Relaxed structures from a DFT study of Ni on Ta's site at the stacking fault on (0001) in TaSi2 (P6222)

They can include metastable forms and reference structures, such as a clean host or a free molecule. Learned potentials proposed many of the starting structures, and made any amorphous part.

A guest at one site (NiSi96Ta47), relaxed in r2SCAN:
144
Lattice="9.5525 0 0 -4.7762 8.2727 0 -1.1941 2.0682 26.3505" pbc="T T T"
Si 1.098 0.641 1.03
Si 5.884 0.678 1.007
Ni 3.175 1.849 1.036
Ta -1.193 2.072 1.033
Si 1.253 3.455 1.02
Si 6.055 3.501 1.029
Si -1.253 4.798 1.029
Ta -3.583 6.213 1.027
Ta 1.193 6.21 1.03
Si -1.161 7.643 1.04
Si 3.618 7.609 1.029
Si 3.523 4.761 1.05
Si -0.001 1.316 3.219
Si 4.7 1.417 3.163
Si 2.44 2.764 3.191
Si 7.156 2.829 3.216
Ta 0.017 4.126 3.206
Ta 4.781 4.149 3.233
Si -2.387 5.453 3.212
Si 2.387 5.453 3.224
Si -0.01 6.972 3.22
Si 4.761 6.962 3.214
Ta -2.402 8.259 3.236
Ta 2.355 8.305 3.203
Si 3.641 0.666 5.399
Si 8.401 0.658 5.401
Ta 1.193 2.072 5.402
Ta 5.967 2.073 5.403
Si -1.248 3.489 5.399
Si 3.521 3.488 5.409
Si 1.25 4.785 5.404
Si 6.023 4.793 5.409
Ta -1.2 6.214 5.4
Ta 3.572 6.211 5.405
Si -3.649 7.625 5.411
Si 1.125 7.638 5.4
Si 1.127 0.665 7.589
Si 5.903 0.665 7.591
Ta 3.576 2.073 7.6
Ta 8.353 2.074 7.594
Si 1.249 3.482 7.591
Si 6.025 3.48 7.589
Si -1.258 4.798 7.588
Si 3.52 4.797 7.59
Ta 1.189 6.212 7.585
Ta 5.965 6.209 7.594
Si -1.143 7.624 7.586
Si 3.635 7.622 7.59
Si -0.005 1.291 9.773
Si 4.773 1.291 9.775
Si 2.381 2.855 9.776
Si 7.158 2.856 9.774
Ta -0.005 4.141 9.789
Ta 4.771 4.142 9.787
Si -2.39 5.428 9.772
Si 2.384 5.43 9.771
Si -0.008 6.989 9.772
Si 4.768 6.99 9.774
Ta -2.393 8.278 9.787
Ta 2.383 8.277 9.788
Ta 1.19 2.069 11.927
Ta 5.966 2.071 11.928
Ta -1.198 6.206 11.928
Ta 3.578 6.207 11.927
Si -1.208 3.345 11.979
Si 3.568 3.345 11.979
Si 1.203 4.933 11.98
Si 5.978 4.934 11.979
Si -3.597 7.483 11.978
Si 1.179 7.48 11.978
Si -1.187 9.069 11.979
Si 3.59 9.068 11.979
Si 2.388 1.355 14.215
Si 7.163 1.355 14.214
Si -0.004 2.786 14.214
Si 4.772 2.786 14.215
Ta 2.386 4.138 14.198
Ta 7.162 4.139 14.196
Si 0 5.49 14.214
Si 4.776 5.49 14.213
Si -2.394 6.923 14.215
Si 2.383 6.923 14.215
Ta -0.003 8.274 14.197
Ta 4.774 8.275 14.197
Si -1.22 3.372 16.435
Si 3.556 3.373 16.434
Si 1.216 4.905 16.434
Si 5.993 4.906 16.434
Si -3.608 7.51 16.434
Si 1.167 7.509 16.435
Si -1.171 9.042 16.434
Si 3.605 9.042 16.434
Ta 1.193 2.071 16.482
Ta 5.969 2.071 16.482
Ta -1.195 6.207 16.482
Ta 3.581 6.208 16.482
Si 2.456 2.727 18.633
Si 7.231 2.726 18.634
Ta -0.002 4.138 18.63
Ta 4.775 4.139 18.63
Si 2.317 5.549 18.632
Si -2.458 5.551 18.634
Si 0.066 6.863 18.636
Si 4.845 6.864 18.635
Ta -2.39 8.275 18.629
Ta 2.386 8.274 18.629
Si -4.847 9.685 18.634
Si -0.068 9.685 18.636
Si -0.057 2.721 20.818
Si 4.718 2.729 20.818
Ta 2.386 4.138 20.814
Ta 7.162 4.138 20.819
Si 0.057 5.548 20.822
Si 4.829 5.555 20.818
Si -2.447 6.862 20.819
Si 2.331 6.856 20.816
Ta -4.777 8.274 20.82
Ta 0 8.274 20.828
Si -2.333 9.692 20.817
Si 2.445 9.687 20.817
Ta 1.194 2.075 23.009
Ta 5.968 2.065 23.004
Si -1.195 3.377 22.999
Si 3.583 3.382 23.002
Si 1.2 4.898 23.012
Si 5.966 4.898 23.002
Ta -1.193 6.204 23.01
Ta 3.582 6.208 23.007
Si -3.576 7.525 23.012
Si 1.203 7.504 23.01
Si -1.205 9.042 23.007
Si 3.574 9.024 23.01
Si 7.212 2.719 25.197
Si 2.414 2.813 25.223
Ta -0.023 4.14 25.175
Ta 4.786 4.144 25.175
Si 2.381 5.437 25.248
Si -2.445 5.557 25.199
Si 0.058 6.855 25.191
Si 4.83 6.86 25.195
Ta 2.396 8.237 25.207
Ta -2.392 8.303 25.204
Si -4.834 9.691 25.193
Si -0.055 9.69 25.186

A guest at one site (NiSi96Ta47), relaxed in r2SCAN:
144
Lattice="9.5525 0 0 -4.7762 8.2727 0 -1.1941 2.0682 26.3505" pbc="T T T"
Si 1.152 0.648 1.034
Si 5.977 0.769 0.99
Si 6.006 3.39 1.011
Si 1.256 3.488 1.036
Si -1.237 4.788 1.048
Si 3.539 4.785 1.04
Ta 1.215 6.241 1.027
Ta 5.979 6.175 1.029
Si -1.124 7.624 1.042
Si 3.649 7.62 1.039
Ta -1.171 2.062 1.059
Ta 3.577 2.066 1.056
Si 0.009 1.308 3.232
Si 4.795 1.308 3.222
Si 2.403 2.828 3.234
Si 7.177 2.824 3.231
Ta 0.011 4.14 3.231
Ta 4.79 4.131 3.228
Si -2.386 5.437 3.226
Si 2.393 5.453 3.224
Si 0.023 6.974 3.223
Si 4.797 6.953 3.222
Ta -2.373 8.275 3.226
Ta 2.401 8.271 3.231
Si 3.654 0.66 5.41
Si 8.427 0.653 5.414
Ta 1.205 2.067 5.412
Ta 5.981 2.067 5.418
Si -1.242 3.476 5.414
Si 3.536 3.483 5.413
Si 1.266 4.793 5.414
Si 6.04 4.79 5.415
Ta -1.181 6.204 5.403
Ta 3.594 6.205 5.412
Si -3.631 7.615 5.412
Si 1.146 7.62 5.416
Si 1.145 0.656 7.599
Si 5.92 0.658 7.602
Ta -1.183 2.068 7.603
Ta 3.591 2.068 7.602
Si 1.262 3.478 7.6
Si 6.041 3.477 7.602
Si -1.242 4.795 7.598
Si 3.532 4.795 7.6
Ta -3.572 6.204 7.604
Ta 1.203 6.204 7.604
Si -1.126 7.613 7.598
Si 3.652 7.613 7.6
Si 0.01 1.286 9.784
Si 4.786 1.286 9.784
Si 2.397 2.849 9.785
Si 7.173 2.848 9.785
Ta 0.01 4.136 9.8
Ta 4.786 4.136 9.798
Si -2.377 5.421 9.784
Si 2.398 5.423 9.784
Si 0.008 6.985 9.785
Si 4.784 6.985 9.786
Ta -2.379 8.272 9.799
Ta 2.397 8.272 9.799
Ta 1.203 2.066 11.938
Ta 5.98 2.065 11.937
Ta -1.185 6.202 11.937
Ta 3.591 6.202 11.938
Si -1.197 3.341 11.99
Si 3.581 3.341 11.99
Si 1.215 4.928 11.99
Si 5.992 4.927 11.989
Si -3.583 7.478 11.99
Si 1.192 7.477 11.99
Si -1.172 9.064 11.99
Si 3.603 9.064 11.991
Si 2.401 1.349 14.225
Si 7.174 1.35 14.225
Si 0.007 2.782 14.224
Si 4.785 2.781 14.225
Ta -2.378 4.134 14.209
Ta 2.398 4.133 14.208
Si 0.011 5.486 14.225
Si 4.789 5.486 14.224
Si -2.382 6.919 14.226
Si 2.395 6.918 14.226
Ta -4.766 8.27 14.208
Ta 0.009 8.269 14.208
Si -1.21 3.367 16.447
Si 3.565 3.366 16.444
Si 1.227 4.901 16.445
Si 6.006 4.902 16.443
Si -3.599 7.506 16.449
Si 1.175 7.505 16.446
Si -1.159 9.035 16.447
Si 3.617 9.038 16.447
Ta 1.203 2.065 16.492
Ta 5.979 2.065 16.492
Ta -1.185 6.204 16.492
Ta 3.591 6.203 16.493
Si 2.466 2.725 18.642
Si 7.24 2.727 18.644
Ta 0.007 4.134 18.638
Ta 4.784 4.136 18.632
Si -2.45 5.543 18.642
Si 2.327 5.544 18.644
Si 0.075 6.859 18.644
Si 4.85 6.857 18.648
Ta -2.379 8.269 18.647
Ta 2.396 8.272 18.639
Si -4.835 9.683 18.646
Si -0.055 9.684 18.644
Si -0.039 2.717 20.831
Si 4.731 2.718 20.822
Ta -2.379 4.135 20.828
Ta 2.399 4.136 20.829
Si 4.846 5.545 20.831
Si 0.053 5.553 20.83
Si -2.441 6.841 20.83
Si 2.337 6.853 20.818
Ta -4.77 8.267 20.831
Ta 0.004 8.271 20.826
Si -2.321 9.698 20.826
Si 2.449 9.691 20.822
Ta 1.223 2.082 23.03
Ta 5.986 2.059 23.006
Si -1.192 3.38 23.018
Si 3.641 3.443 23.036
Si 1.206 4.893 23.015
Ta -1.214 6.176 23.034
Ta 3.581 6.224 22.999
Si -3.58 7.509 23.014
Si 1.191 7.52 23.021
Si -1.182 9.026 23.01
Si 3.596 9.027 23.022
Si 5.908 4.797 23.066
Si 7.264 2.704 25.206
Si 2.463 2.752 25.213
Ta 0.014 4.135 25.199
Ni 4.406 4.348 25.171
Si -2.462 5.527 25.226
Si 2.311 5.562 25.201
Si 4.824 6.836 25.192
Si 0.052 6.869 25.204
Ta -2.377 8.269 25.205
Ta 2.402 8.265 25.209
Si -4.821 9.681 25.204
Si -0.045 9.715 25.185
